Relaxed point defects in SrIn2O4 (Pnma)

Each is one defect in a periodic cell, named by the atoms that it adds and removes. Nearby atoms may have rearranged, and its site needn't be the most stable one. Unless it was free, the lattice is the bulk crystal's, which may come from another functional.

Ru in place of one In atom (In23O48RuSr12, charge -1), loosely relaxed in r2SCAN:
84
Lattice="0 -9.8275 0 -9.8514 0 0 0 0 -11.5309" pbc="T T T"
O -8.655 -7.361 -11.295
O -8.658 -4.095 -11.29
O -8.655 -0.827 -11.297
O -5.732 -7.366 -10.668
O -5.726 -4.094 -10.674
O -5.734 -0.822 -10.668
In -0.803 -7.37 -10.317
In -0.805 -4.095 -10.313
In -0.804 -0.821 -10.318
In -4.275 -9.009 -10.229
In -4.245 -5.735 -10.247
In -4.246 -2.453 -10.246
Sr -7.446 -5.738 -9.763
Sr -7.449 -2.45 -9.763
Sr -7.533 -9.007 -9.606
O -2.896 -7.372 -9.614
O -2.895 -4.094 -9.607
O -2.897 -0.818 -9.613
O -0.204 -9.01 -9.093
O -0.239 -5.729 -9.035
O -0.237 -2.462 -9.035
O -5.168 -9.009 -8.263
O -5.142 -5.731 -8.271
O -5.149 -2.455 -8.272
O -7.818 -7.334 -7.676
O -7.804 -4.095 -7.696
O -7.827 -0.849 -7.671
Sr -2.407 -9.009 -7.525
Sr -2.501 -5.744 -7.53
Sr -2.503 -2.448 -7.529
Ru -9.255 -9.012 -7.079
In -5.739 -7.372 -6.988
In -9.145 -5.758 -7.048
In -5.723 -4.094 -6.993
In -9.147 -2.436 -7.047
In -5.743 -0.815 -6.987
O -0.751 -7.397 -6.632
O -0.789 -4.097 -6.633
O -0.756 -0.797 -6.633
O -3.719 -7.365 -6.017
O -3.727 -4.094 -6.019
O -3.72 -0.823 -6.017
O -6.08 -9.008 -5.505
O -6.11 -5.727 -5.514
O -6.11 -2.46 -5.514
O -9.054 -9.01 -4.936
O -9.049 -5.714 -4.896
O -9.051 -2.477 -4.895
In -4.114 -9.008 -4.549
In -0.665 -7.385 -4.489
In -4.116 -5.735 -4.549
In -0.678 -4.095 -4.492
In -4.116 -2.452 -4.548
In -0.664 -0.804 -4.492
Sr -7.354 -7.389 -4.042
Sr -7.329 -4.093 -4.002
Sr -7.357 -0.8 -4.042
O -2.048 -9.011 -3.823
O -2.031 -5.731 -3.843
O -2.031 -2.457 -3.846
O -4.696 -7.366 -3.255
O -4.692 -4.094 -3.262
O -4.698 -0.821 -3.255
O -9.62 -7.375 -2.503
O -9.637 -4.096 -2.5
O -9.621 -0.813 -2.505
O -6.958 -9.007 -1.947
O -6.959 -5.728 -1.931
O -6.96 -2.46 -1.932
Sr -2.41 -7.372 -1.77
Sr -2.409 -4.092 -1.772
Sr -2.411 -0.817 -1.769
In -5.621 -7.375 -1.282
In -5.609 -4.094 -1.285
In -5.622 -0.812 -1.282
In -9.031 -9.009 -1.213
In -9.048 -5.734 -1.23
In -9.049 -2.455 -1.232
O -4.131 -5.729 -0.86
O -4.133 -2.457 -0.859
O -4.135 -9.008 -0.85
O -1.192 -9.008 -0.265
O -1.197 -5.727 -0.258
O -1.196 -2.461 -0.259

Ru in place of one In atom (In23O48RuSr12, charge +1, atomic moments summing to 1.9 μB), loosely relaxed in r2SCAN:
84
Lattice="0 -9.8275 0 -9.8514 0 0 0 0 -11.5309" pbc="T T T"
O -8.672 -7.449 -11.388
O -8.67 -0.743 -11.388
O -8.652 -4.098 -11.294
O -5.736 -7.367 -10.669
O -5.719 -4.097 -10.669
O -5.737 -0.825 -10.668
In -0.792 -7.354 -10.308
In -0.788 -4.097 -10.31
In -0.791 -0.839 -10.309
In -4.269 -9.01 -10.235
In -4.232 -5.729 -10.245
In -4.233 -2.463 -10.245
Sr -7.468 -9.01 -9.814
Sr -7.435 -5.732 -9.759
Sr -7.436 -2.461 -9.76
O -2.873 -7.387 -9.651
O -2.873 -0.805 -9.65
O -2.869 -4.096 -9.609
O -0.223 -9.011 -9.07
O -0.181 -5.737 -9.042
O -0.182 -2.455 -9.043
O -5.134 -9.01 -8.264
O -5.132 -5.736 -8.271
O -5.131 -2.456 -8.27
O -7.813 -7.374 -7.702
O -7.806 -4.095 -7.675
O -7.814 -0.819 -7.701
Sr -2.52 -9.009 -7.528
Sr -2.516 -5.736 -7.519
Sr -2.516 -2.458 -7.518
In -9.159 -9.009 -7.064
In -5.727 -7.372 -6.99
In -9.152 -5.739 -7.038
In -5.712 -4.096 -6.986
In -9.154 -2.452 -7.038
In -5.727 -0.82 -6.99
O -0.787 -7.375 -6.638
O -0.776 -4.097 -6.621
O -0.787 -0.816 -6.638
O -3.731 -7.37 -5.997
O -3.719 -4.097 -5.992
O -3.731 -0.821 -5.996
O -6.124 -9.01 -5.523
O -6.119 -5.736 -5.523
O -6.119 -2.456 -5.523
O -9.062 -9.01 -4.913
O -9.071 -5.755 -4.874
O -9.071 -2.436 -4.874
In -4.131 -9.01 -4.547
In -0.685 -7.39 -4.485
In -4.132 -5.74 -4.532
In -0.698 -4.096 -4.478
In -4.131 -2.452 -4.532
In -0.685 -0.799 -4.485
Sr -7.332 -7.377 -4.007
Sr -7.327 -4.096 -4.016
Sr -7.332 -0.814 -4.007
O -2.04 -9.01 -3.833
O -2.027 -5.758 -3.817
O -2.026 -2.434 -3.817
O -4.688 -4.096 -3.252
O -4.742 -7.39 -3.247
O -4.741 -0.802 -3.246
O -9.637 -4.097 -2.508
O -9.574 -7.486 -2.435
O -9.575 -0.707 -2.434
O -6.965 -5.733 -1.931
O -6.965 -2.46 -1.932
O -7.121 -9.011 -1.823
Sr -2.418 -7.37 -1.772
Sr -2.41 -4.097 -1.753
Sr -2.419 -0.823 -1.773
In -5.623 -7.354 -1.269
In -5.61 -4.097 -1.282
In -5.624 -0.837 -1.268
Ru -9.056 -9.01 -1.185
In -9.046 -5.731 -1.237
In -9.047 -2.463 -1.237
O -4.145 -9.011 -0.855
O -4.13 -5.737 -0.855
O -4.131 -2.455 -0.855
O -1.027 -9.011 -0.369
O -1.181 -5.75 -0.248
O -1.182 -2.444 -0.248

Ru in place of one In atom (In23O48RuSr12, charge +3, atomic moments summing to 1.9 μB), loosely relaxed in r2SCAN:
84
Lattice="0 -9.8275 0 -9.8514 0 0 0 0 -11.5309" pbc="T T T"
O -8.666 -7.56 -11.435
O -8.665 -0.623 -11.437
O -8.637 -4.093 -11.296
O -5.753 -7.369 -10.671
O -5.716 -4.096 -10.671
O -5.756 -0.826 -10.672
In -0.81 -7.346 -10.284
In -0.764 -4.096 -10.303
In -0.812 -0.847 -10.282
In -4.27 -9.009 -10.241
In -4.231 -5.723 -10.243
In -4.23 -2.469 -10.243
Sr -7.423 -9.007 -9.727
O -2.876 -7.386 -9.665
Sr -7.414 -5.722 -9.729
Sr -7.416 -2.472 -9.727
O -2.878 -0.805 -9.664
O -2.843 -4.096 -9.644
O -0.195 -9.012 -9.107
O -0.145 -5.743 -9.064
O -0.145 -2.449 -9.064
O -5.132 -9.011 -8.27
O -5.126 -5.734 -8.273
O -5.127 -2.458 -8.274
O -7.812 -7.377 -7.686
O -7.802 -4.096 -7.664
O -7.812 -0.815 -7.685
Sr -2.547 -9.01 -7.529
Sr -2.524 -5.729 -7.514
Sr -2.524 -2.465 -7.512
In -9.159 -9.01 -7.06
In -5.718 -7.37 -6.988
In -9.15 -5.738 -7.036
In -5.707 -4.097 -6.979
In -9.15 -2.454 -7.036
In -5.718 -0.822 -6.987
O -0.79 -7.384 -6.679
O -0.789 -0.808 -6.676
O -0.766 -4.097 -6.624
O -3.726 -7.369 -5.98
O -3.718 -4.097 -5.974
O -3.725 -0.823 -5.98
O -6.128 -9.01 -5.53
O -6.123 -5.737 -5.523
O -6.122 -2.456 -5.524
O -9.095 -9.009 -4.897
O -9.098 -5.78 -4.857
O -9.099 -2.412 -4.857
In -4.142 -9.011 -4.545
In -0.733 -7.391 -4.54
In -4.138 -5.738 -4.523
In -0.711 -4.097 -4.481
In -4.137 -2.455 -4.524
In -0.732 -0.8 -4.536
Sr -7.323 -7.372 -4.044
Sr -7.336 -4.095 -4.028
Sr -7.324 -0.82 -4.045
O -2.041 -9.009 -3.822
O -2.025 -5.771 -3.799
O -2.025 -2.423 -3.799
O -4.765 -7.396 -3.239
O -4.706 -4.096 -3.239
O -4.764 -0.798 -3.239
O -9.639 -4.096 -2.51
O -9.569 -7.592 -2.403
O -9.568 -0.603 -2.404
O -6.992 -5.754 -1.922
O -6.99 -2.44 -1.921
O -7.184 -9.012 -1.78
Sr -2.444 -7.371 -1.776
Sr -2.44 -0.823 -1.778
Sr -2.409 -4.098 -1.748
In -5.61 -7.337 -1.261
In -5.612 -4.098 -1.277
In -5.608 -0.857 -1.263
Ru -9.057 -9.007 -1.194
In -9.027 -5.705 -1.237
In -9.029 -2.483 -1.241
O -4.159 -9.012 -0.86
O -4.123 -5.738 -0.854
O -4.123 -2.456 -0.854
O -0.997 -9.012 -0.367
O -1.117 -5.788 -0.273
O -1.117 -2.403 -0.271

Ru in place of one In atom (In23O48RuSr12, atomic moments summing to 1 μB), loosely relaxed in r2SCAN:
84
Lattice="0 -9.8275 0 -9.8514 0 0 0 0 -11.5309" pbc="T T T"
O -8.672 -7.425 -11.377
O -8.654 -4.107 -11.3
O -8.671 -0.804 -11.349
O -5.727 -7.367 -10.67
O -5.717 -4.097 -10.67
O -5.726 -0.825 -10.663
In -0.792 -7.366 -10.327
In -0.792 -4.099 -10.318
In -0.789 -0.829 -10.326
In -4.262 -9.01 -10.235
In -4.232 -5.733 -10.25
In -4.234 -2.459 -10.248
Sr -7.492 -9.015 -9.863
Sr -7.442 -5.74 -9.782
Sr -7.446 -2.461 -9.777
O -2.875 -7.381 -9.632
O -2.876 -4.098 -9.603
O -2.876 -0.811 -9.631
O -0.228 -9.003 -9.046
O -0.195 -5.74 -9.042
O -0.202 -2.458 -9.038
O -5.13 -9.007 -8.261
O -5.137 -5.734 -8.273
O -5.135 -2.455 -8.271
O -7.812 -7.369 -7.713
O -7.808 -4.092 -7.686
O -7.813 -0.819 -7.711
Sr -2.514 -9.006 -7.528
Sr -2.515 -5.734 -7.524
Sr -2.514 -2.452 -7.527
In -9.156 -9.006 -7.069
In -5.733 -7.372 -6.99
In -9.154 -5.735 -7.049
In -5.717 -4.094 -6.991
In -9.157 -2.448 -7.046
In -5.731 -0.815 -6.994
O -0.787 -7.367 -6.629
O -0.782 -4.09 -6.628
O -0.788 -0.816 -6.631
O -3.733 -7.367 -6.01
O -3.722 -4.091 -6.005
O -3.733 -0.818 -6.008
O -6.124 -9.008 -5.521
O -6.119 -5.733 -5.523
O -6.119 -2.451 -5.523
O -9.051 -9.01 -4.926
O -9.054 -5.73 -4.9
O -9.059 -2.437 -4.888
In -4.128 -9.006 -4.548
In -0.668 -7.376 -4.475
In -4.128 -5.737 -4.539
In -0.688 -4.09 -4.484
In -4.126 -2.448 -4.539
In -0.67 -0.796 -4.474
Sr -7.35 -7.382 -3.965
Sr -7.324 -4.092 -4.011
Sr -7.334 -0.801 -3.977
O -2.037 -9.008 -3.85
O -2.03 -5.737 -3.84
O -2.024 -2.435 -3.83
O -4.71 -7.379 -3.255
O -4.684 -4.091 -3.261
O -4.716 -0.805 -3.253
O -9.59 -7.417 -2.493
O -9.633 -4.09 -2.515
O -9.58 -0.728 -2.446
O -7.032 -9.004 -1.862
O -6.949 -5.721 -1.933
O -6.955 -2.465 -1.938
Sr -2.376 -7.381 -1.768
Sr -2.41 -4.098 -1.764
Sr -2.402 -0.814 -1.761
In -5.615 -7.369 -1.28
In -9.051 -5.747 -1.254
In -5.605 -4.094 -1.287
In -5.63 -0.815 -1.273
Ru -9.061 -9.022 -1.177
In -9.047 -2.454 -1.236
O -4.125 -5.736 -0.859
O -4.133 -2.45 -0.859
O -4.121 -9.009 -0.849
O -1.078 -9.016 -0.321
O -1.201 -2.47 -0.254
O -1.195 -5.737 -0.247

Ru in place of one In atom (In23O48RuSr12, charge +2, atomic moments summing to 2.8 μB), loosely relaxed in r2SCAN:
84
Lattice="0 -9.8275 0 -9.8514 0 0 0 0 -11.5309" pbc="T T T"
O -8.669 -7.541 -11.42
O -8.669 -0.652 -11.421
O -8.64 -4.096 -11.297
O -5.746 -7.368 -10.667
O -5.72 -4.097 -10.669
O -5.747 -0.825 -10.667
In -0.804 -7.358 -10.295
In -0.772 -4.097 -10.308
In -0.805 -0.834 -10.295
In -4.268 -9.01 -10.238
In -4.235 -5.727 -10.246
In -4.235 -2.464 -10.246
Sr -7.43 -9.01 -9.741
O -2.876 -7.385 -9.658
Sr -7.421 -5.726 -9.74
Sr -7.422 -2.467 -9.739
O -2.876 -0.807 -9.657
O -2.852 -4.097 -9.637
O -0.206 -9.01 -9.082
O -0.157 -5.743 -9.06
O -0.157 -2.449 -9.061
O -5.131 -9.01 -8.265
O -5.128 -5.733 -8.271
O -5.128 -2.458 -8.271
O -7.809 -7.374 -7.691
O -7.804 -4.096 -7.668
O -7.81 -0.818 -7.69
Sr -2.534 -9.01 -7.527
Sr -2.523 -5.731 -7.517
Sr -2.522 -2.462 -7.516
In -9.162 -9.01 -7.064
In -5.718 -7.37 -6.986
In -9.151 -5.74 -7.037
In -5.707 -4.096 -6.979
In -9.153 -2.452 -7.038
In -5.719 -0.822 -6.986
O -0.79 -7.375 -6.66
O -0.79 -0.816 -6.66
O -0.769 -4.097 -6.625
O -3.726 -7.368 -5.986
O -3.714 -4.096 -5.978
O -3.726 -0.823 -5.986
O -6.123 -9.01 -5.529
O -6.119 -5.735 -5.522
O -6.119 -2.457 -5.522
O -9.084 -9.01 -4.907
O -9.088 -5.77 -4.862
O -9.088 -2.422 -4.864
In -4.137 -9.011 -4.544
In -0.711 -7.392 -4.517
In -4.134 -5.739 -4.525
In -0.706 -4.096 -4.482
In -4.134 -2.453 -4.525
In -0.712 -0.799 -4.517
Sr -7.324 -7.38 -4.03
Sr -7.332 -4.095 -4.024
Sr -7.324 -0.812 -4.029
O -2.039 -9.01 -3.827
O -2.022 -5.765 -3.804
O -2.022 -2.427 -3.805
O -4.751 -7.391 -3.242
O -4.699 -4.096 -3.243
O -4.751 -0.801 -3.242
O -9.637 -4.096 -2.512
O -9.564 -7.556 -2.414
O -9.566 -0.636 -2.414
O -6.988 -5.744 -1.922
O -6.988 -2.448 -1.922
O -7.136 -9.01 -1.828
Sr -2.442 -7.371 -1.773
Sr -2.442 -0.822 -1.773
Sr -2.411 -4.096 -1.75
In -5.626 -7.353 -1.265
In -5.614 -4.096 -1.279
In -5.627 -0.839 -1.265
Ru -9.063 -9.01 -1.19
In -9.037 -5.716 -1.24
In -9.037 -2.475 -1.241
O -4.158 -9.01 -0.856
O -4.132 -5.736 -0.855
O -4.132 -2.456 -0.854
O -1.036 -9.011 -0.37
O -1.135 -5.774 -0.266
O -1.135 -2.42 -0.266

Ru in place of one In atom (In23O48RuSr12, charge -3), relaxed in r2SCAN:
84
Lattice="0 -9.8275 0 -9.8514 0 0 0 0 -11.5309" pbc="T T T"
O -8.687 -7.353 -11.311
O -8.663 -4.096 -11.28
O -8.684 -0.841 -11.31
O -5.737 -7.368 -10.666
O -5.734 -4.095 -10.664
O -5.738 -0.82 -10.666
In -0.806 -7.373 -10.315
In -0.807 -4.097 -10.312
In -0.806 -0.821 -10.318
In -4.257 -9.011 -10.224
In -4.234 -5.737 -10.246
In -4.235 -2.457 -10.246
Sr -7.529 -9.008 -9.913
Sr -7.457 -5.745 -9.781
Sr -7.459 -2.448 -9.781
O -2.886 -7.377 -9.579
O -2.886 -4.101 -9.574
O -2.886 -0.822 -9.58
O -0.229 -9.014 -9.019
O -0.224 -5.735 -9.024
O -0.224 -2.46 -9.026
O -5.148 -5.735 -8.267
O -5.146 -2.456 -8.267
O -5.128 -9.01 -8.249
O -7.813 -7.369 -7.728
O -7.809 -4.098 -7.71
O -7.814 -0.828 -7.729
Sr -2.512 -9.008 -7.517
Sr -2.52 -5.736 -7.521
Sr -2.521 -2.456 -7.521
In -9.144 -9.011 -7.066
In -5.752 -7.377 -6.984
In -9.159 -5.737 -7.046
In -5.735 -4.096 -6.985
In -9.16 -2.456 -7.048
In -5.752 -0.815 -6.984
O -0.804 -7.368 -6.619
O -0.807 -4.097 -6.626
O -0.805 -0.825 -6.619
O -3.742 -7.37 -6.017
O -3.736 -4.096 -6.015
O -3.742 -0.82 -6.018
O -6.137 -9.011 -5.495
O -6.129 -5.74 -5.498
O -6.129 -2.453 -5.498
O -9.057 -9.009 -4.926
O -9.055 -5.731 -4.901
O -9.055 -2.461 -4.903
In -4.135 -9.01 -4.534
In -0.686 -7.378 -4.465
In -4.132 -5.74 -4.531
In -0.701 -4.096 -4.482
In -4.132 -2.452 -4.53
In -0.685 -0.814 -4.466
Sr -7.338 -4.095 -4.001
Sr -7.373 -7.399 -3.925
Sr -7.373 -0.795 -3.925
O -2.054 -9.009 -3.833
O -2.049 -5.734 -3.82
O -2.05 -2.457 -3.821
O -4.703 -4.097 -3.252
O -4.7 -7.375 -3.249
O -4.701 -0.817 -3.249
O -9.615 -7.377 -2.501
O -9.638 -4.095 -2.51
O -9.614 -0.813 -2.504
O -6.952 -9.006 -1.933
O -6.961 -5.72 -1.943
O -6.962 -2.466 -1.942
Sr -2.421 -4.095 -1.763
Sr -2.359 -7.391 -1.747
Sr -2.36 -0.803 -1.748
In -5.62 -7.384 -1.279
In -5.624 -4.096 -1.278
In -5.621 -0.805 -1.279
Ru -9.069 -9.009 -1.166
In -9.057 -5.749 -1.236
In -9.058 -2.441 -1.238
O -4.127 -5.74 -0.857
O -4.129 -2.456 -0.857
O -4.101 -9.012 -0.835
O -1.161 -9.009 -0.256
O -1.218 -5.717 -0.256
O -1.217 -2.472 -0.257

Ru in place of one In atom (In23O48RuSr12, charge +3, atomic moments summing to 1.9 μB), loosely relaxed in HSE06:
84
Lattice="0 -9.8275 0 -9.8514 0 0 0 0 -11.5309" pbc="T T T"
O -8.692 -7.385 -11.252
O -8.676 -4.093 -11.294
O -8.692 -0.801 -11.251
O -5.705 -7.379 -10.678
O -5.715 -4.094 -10.68
O -5.704 -0.81 -10.679
In -4.222 -9.007 -10.26
In -0.822 -7.324 -10.328
In -4.249 -5.733 -10.252
In -0.794 -4.093 -10.311
In -4.248 -2.456 -10.252
In -0.822 -0.863 -10.328
Sr -7.38 -9.007 -9.811
Sr -7.433 -5.717 -9.834
Sr -7.431 -2.471 -9.835
O -2.869 -7.375 -9.587
O -2.885 -4.094 -9.591
O -2.868 -0.813 -9.587
O -0.213 -5.757 -8.996
O -0.21 -2.43 -8.997
O -0.179 -9.005 -8.765
O -5.186 -9.01 -8.267
O -5.22 -5.766 -8.282
O -5.219 -2.425 -8.282
O -7.836 -4.096 -7.685
Sr -2.576 -9.009 -7.511
O -7.97 -7.622 -7.545
Sr -2.544 -5.728 -7.535
Sr -2.543 -2.464 -7.536
O -7.972 -0.565 -7.542
Ru -9.207 -9.011 -7.08
In -9.184 -5.7 -7.055
In -9.185 -2.495 -7.055
In -5.67 -7.387 -6.956
In -5.734 -4.096 -7.009
In -5.666 -0.804 -6.955
O -0.683 -7.555 -6.651
O -0.683 -0.639 -6.65
O -0.814 -4.096 -6.619
O -3.692 -7.365 -6
O -3.77 -4.094 -6.03
O -3.69 -0.825 -5.999
O -6.136 -5.76 -5.555
O -6.136 -2.431 -5.556
O -6.072 -9.01 -5.505
O -9.016 -9.006 -5.256
O -9.098 -5.774 -4.955
O -9.096 -2.417 -4.955
In -4.095 -9.008 -4.515
In -0.725 -7.321 -4.466
In -4.138 -5.722 -4.541
In -0.705 -4.095 -4.476
In -4.137 -2.467 -4.541
In -0.724 -0.868 -4.467
Sr -7.295 -7.355 -3.996
Sr -7.335 -4.095 -4.014
Sr -7.294 -0.834 -3.996
O -1.958 -9.008 -3.907
O -2.041 -5.726 -3.868
O -2.04 -2.463 -3.869
O -4.673 -7.368 -3.264
O -4.728 -4.094 -3.28
O -4.673 -0.821 -3.265
O -9.587 -7.404 -2.552
O -9.586 -0.783 -2.553
O -9.603 -4.093 -2.542
O -6.952 -9.008 -1.914
O -6.964 -5.741 -1.918
O -6.964 -2.447 -1.917
Sr -2.417 -4.094 -1.751
Sr -2.415 -7.367 -1.739
Sr -2.416 -0.821 -1.74
In -5.593 -7.371 -1.289
In -5.607 -4.094 -1.293
In -5.593 -0.817 -1.289
In -9.033 -9.007 -1.207
In -9.048 -5.732 -1.248
In -9.048 -2.455 -1.248
O -4.109 -9.007 -0.859
O -4.128 -5.733 -0.854
O -4.128 -2.455 -0.854
O -1.17 -5.726 -0.25
O -1.17 -2.46 -0.25
O -1.162 -9.007 -0.142

Ru in place of one In atom (In23O48RuSr12, charge +2, atomic moments summing to 2.8 μB), loosely relaxed in HSE06:
84
Lattice="0 -9.8275 0 -9.8514 0 0 0 0 -11.5309" pbc="T T T"
O -8.678 -7.374 -11.267
O -8.674 -4.094 -11.287
O -8.678 -0.813 -11.267
O -5.715 -7.375 -10.682
O -5.72 -4.094 -10.681
O -5.716 -0.814 -10.682
In -4.248 -9.008 -10.261
In -0.803 -7.352 -10.308
In -0.801 -4.094 -10.302
In -0.803 -0.835 -10.308
In -4.253 -5.734 -10.248
In -4.252 -2.454 -10.249
Sr -7.427 -9.008 -9.763
Sr -7.436 -5.725 -9.818
Sr -7.436 -2.464 -9.818
O -2.88 -7.376 -9.599
O -2.896 -4.094 -9.588
O -2.88 -0.811 -9.599
O -0.223 -5.75 -8.997
O -0.222 -2.438 -8.998
O -0.135 -9.007 -8.898
O -5.201 -9.009 -8.272
O -5.219 -5.764 -8.278
O -5.217 -2.427 -8.279
O -7.826 -4.095 -7.691
Sr -2.594 -9.009 -7.545
O -7.967 -7.565 -7.528
Sr -2.531 -5.732 -7.537
Sr -2.532 -2.458 -7.538
O -7.966 -0.625 -7.53
Ru -9.266 -9.009 -7.071
In -9.164 -5.712 -7.06
In -9.163 -2.477 -7.06
In -5.713 -7.387 -6.96
In -5.73 -4.095 -7.003
In -5.713 -0.803 -6.96
O -0.708 -7.559 -6.656
O -0.708 -0.632 -6.655
O -0.8 -4.094 -6.624
O -3.705 -7.364 -6.017
O -3.755 -4.095 -6.034
O -3.705 -0.825 -6.016
O -6.061 -9.008 -5.503
O -6.129 -5.748 -5.543
O -6.129 -2.442 -5.543
O -9.014 -9.008 -5.143
O -9.094 -5.765 -4.952
O -9.094 -2.425 -4.952
In -4.095 -9.008 -4.526
In -0.689 -7.356 -4.462
In -4.127 -5.73 -4.548
In -0.698 -4.095 -4.481
In -4.127 -2.46 -4.547
In -0.688 -0.834 -4.462
Sr -7.31 -7.373 -4.012
Sr -7.334 -4.094 -4.007
Sr -7.31 -0.817 -4.012
O -1.979 -9.009 -3.881
O -2.027 -5.74 -3.878
O -2.027 -2.451 -3.878
O -4.671 -7.367 -3.265
O -4.704 -4.095 -3.28
O -4.672 -0.822 -3.265
O -9.587 -7.397 -2.534
O -9.609 -4.094 -2.53
O -9.587 -0.792 -2.534
O -6.946 -9.008 -1.923
O -6.956 -5.735 -1.921
O -6.956 -2.454 -1.92
Sr -2.408 -4.093 -1.754
Sr -2.408 -7.369 -1.742
Sr -2.408 -0.82 -1.743
In -5.596 -7.371 -1.293
In -5.598 -4.094 -1.294
In -5.596 -0.817 -1.293
In -9.022 -9.008 -1.208
In -9.042 -5.734 -1.24
In -9.043 -2.454 -1.24
O -4.114 -9.007 -0.859
O -4.125 -5.731 -0.851
O -4.125 -2.457 -0.852
O -1.159 -9.008 -0.178
O -1.169 -5.731 -0.24
O -1.169 -2.458 -0.24

Ru in place of one In atom (In23O48RuSr12, charge +1, atomic moments summing to 1.9 μB), loosely relaxed in HSE06:
84
Lattice="0 -9.8275 0 -9.8514 0 0 0 0 -11.5309" pbc="T T T"
O -8.674 -7.374 -11.273
O -8.67 -4.094 -11.291
O -8.674 -0.813 -11.273
O -5.719 -7.374 -10.678
O -5.726 -4.094 -10.679
O -5.718 -0.816 -10.678
In -0.8 -7.354 -10.303
In -0.805 -4.094 -10.313
In -0.8 -0.833 -10.303
In -4.247 -9.008 -10.246
In -4.256 -5.735 -10.245
In -4.255 -2.454 -10.245
Sr -7.45 -5.729 -9.791
Sr -7.45 -2.46 -9.791
Sr -7.436 -9.008 -9.723
O -2.88 -7.377 -9.601
O -2.903 -4.094 -9.602
O -2.88 -0.811 -9.601
O -0.235 -5.735 -9.022
O -0.235 -2.452 -9.022
O -0.131 -9.007 -8.917
O -5.189 -9.009 -8.27
O -5.204 -5.754 -8.276
O -5.202 -2.436 -8.276
O -7.828 -4.094 -7.685
O -7.928 -7.477 -7.574
O -7.928 -0.711 -7.574
Sr -2.537 -9.009 -7.512
Sr -2.52 -5.738 -7.531
Sr -2.521 -2.453 -7.532
Ru -9.257 -9.008 -7.085
In -9.168 -5.732 -7.054
In -9.168 -2.455 -7.054
In -5.74 -7.384 -6.973
In -5.735 -4.095 -6.999
In -5.74 -0.807 -6.972
O -0.73 -7.468 -6.652
O -0.731 -0.72 -6.651
O -0.796 -4.094 -6.622
O -3.727 -7.365 -6.016
O -3.754 -4.095 -6.03
O -3.727 -0.825 -6.016
O -6.072 -9.009 -5.5
O -6.121 -5.741 -5.53
O -6.121 -2.449 -5.53
O -9.016 -9.008 -5.143
O -9.077 -5.745 -4.921
O -9.077 -2.444 -4.921
In -4.103 -9.009 -4.536
In -0.683 -7.357 -4.487
In -4.124 -5.732 -4.549
In -0.684 -4.095 -4.481
In -4.124 -2.458 -4.549
In -0.682 -0.832 -4.486
Sr -7.321 -7.373 -4.02
Sr -7.335 -4.094 -4.006
Sr -7.32 -0.817 -4.019
O -1.988 -9.008 -3.883
O -2.028 -5.738 -3.871
O -2.028 -2.453 -3.871
O -4.672 -7.369 -3.26
O -4.696 -4.095 -3.271
O -4.672 -0.821 -3.26
O -9.591 -7.399 -2.535
O -9.618 -4.095 -2.515
O -9.591 -0.79 -2.535
O -6.943 -9.008 -1.924
O -6.955 -5.737 -1.92
O -6.955 -2.453 -1.919
Sr -2.402 -7.369 -1.755
Sr -2.408 -4.094 -1.761
Sr -2.402 -0.82 -1.756
In -5.595 -7.372 -1.288
In -5.601 -4.095 -1.289
In -5.596 -0.817 -1.288
In -9.022 -9.008 -1.208
In -9.044 -5.735 -1.24
In -9.045 -2.453 -1.24
O -4.114 -9.008 -0.851
O -4.126 -5.732 -0.85
O -4.126 -2.457 -0.85
O -1.173 -5.736 -0.254
O -1.174 -2.453 -0.254
O -1.16 -9.008 -0.187

Ru in place of one In atom (In23O48RuSr12, atomic moments summing to 1 μB), loosely relaxed in HSE06:
84
Lattice="0 -9.8275 0 -9.8514 0 0 0 0 -11.5309" pbc="T T T"
O -8.667 -7.369 -11.28
O -8.667 -4.094 -11.289
O -8.667 -0.82 -11.281
O -5.724 -7.371 -10.679
O -5.726 -4.095 -10.681
O -5.724 -0.819 -10.68
In -0.797 -7.369 -10.296
In -0.807 -4.094 -10.313
In -0.797 -0.821 -10.295
In -4.259 -9.008 -10.24
In -4.255 -5.735 -10.244
In -4.254 -2.454 -10.244
Sr -7.453 -5.736 -9.773
Sr -7.452 -2.454 -9.774
Sr -7.471 -9.009 -9.688
O -2.893 -7.373 -9.611
O -2.904 -4.095 -9.608
O -2.893 -0.815 -9.61
O -0.184 -9.008 -8.988
O -0.243 -5.728 -9.027
O -0.243 -2.461 -9.027
O -5.181 -9.009 -8.269
O -5.182 -5.744 -8.273
O -5.181 -2.447 -8.274
O -7.821 -4.094 -7.683
O -7.883 -7.418 -7.626
O -7.878 -0.773 -7.63
Sr -2.496 -9.007 -7.515
Sr -2.511 -5.74 -7.529
Sr -2.511 -2.45 -7.529
Ru -9.253 -9.008 -7.086
In -9.163 -5.748 -7.053
In -9.161 -2.437 -7.054
In -5.751 -7.379 -6.984
In -5.732 -4.095 -6.996
In -5.751 -0.812 -6.984
O -0.738 -7.434 -6.645
O -0.792 -4.092 -6.624
O -0.738 -0.75 -6.646
O -3.734 -7.367 -6.019
O -3.746 -4.094 -6.025
O -3.734 -0.822 -6.019
O -6.08 -9.009 -5.504
O -6.11 -5.736 -5.521
O -6.11 -2.454 -5.521
O -9.06 -9.007 -5.034
O -9.061 -5.729 -4.913
O -9.062 -2.457 -4.913
In -4.109 -9.008 -4.54
In -0.664 -7.377 -4.492
In -4.117 -5.735 -4.549
In -0.673 -4.094 -4.486
In -4.117 -2.454 -4.549
In -0.664 -0.81 -4.493
Sr -7.339 -7.379 -4.029
Sr -7.33 -4.094 -4.007
Sr -7.34 -0.809 -4.03
O -2.017 -9.008 -3.855
O -2.021 -5.74 -3.87
O -2.021 -2.45 -3.871
O -4.678 -7.368 -3.259
O -4.684 -4.095 -3.267
O -4.68 -0.822 -3.259
O -9.6 -7.386 -2.517
O -9.622 -4.094 -2.506
O -9.601 -0.803 -2.517
O -6.947 -9.008 -1.929
O -6.954 -5.733 -1.921
O -6.954 -2.457 -1.921
Sr -2.398 -7.371 -1.761
Sr -2.401 -4.095 -1.767
Sr -2.398 -0.818 -1.761
In -5.602 -7.373 -1.289
In -5.6 -4.095 -1.29
In -5.602 -0.817 -1.29
In -9.027 -9.009 -1.209
In -9.045 -5.735 -1.231
In -9.046 -2.453 -1.232
O -4.127 -5.731 -0.851
O -4.128 -2.458 -0.851
O -4.123 -9.008 -0.849
O -1.179 -5.735 -0.251
O -1.179 -2.454 -0.252
O -1.169 -9.009 -0.22
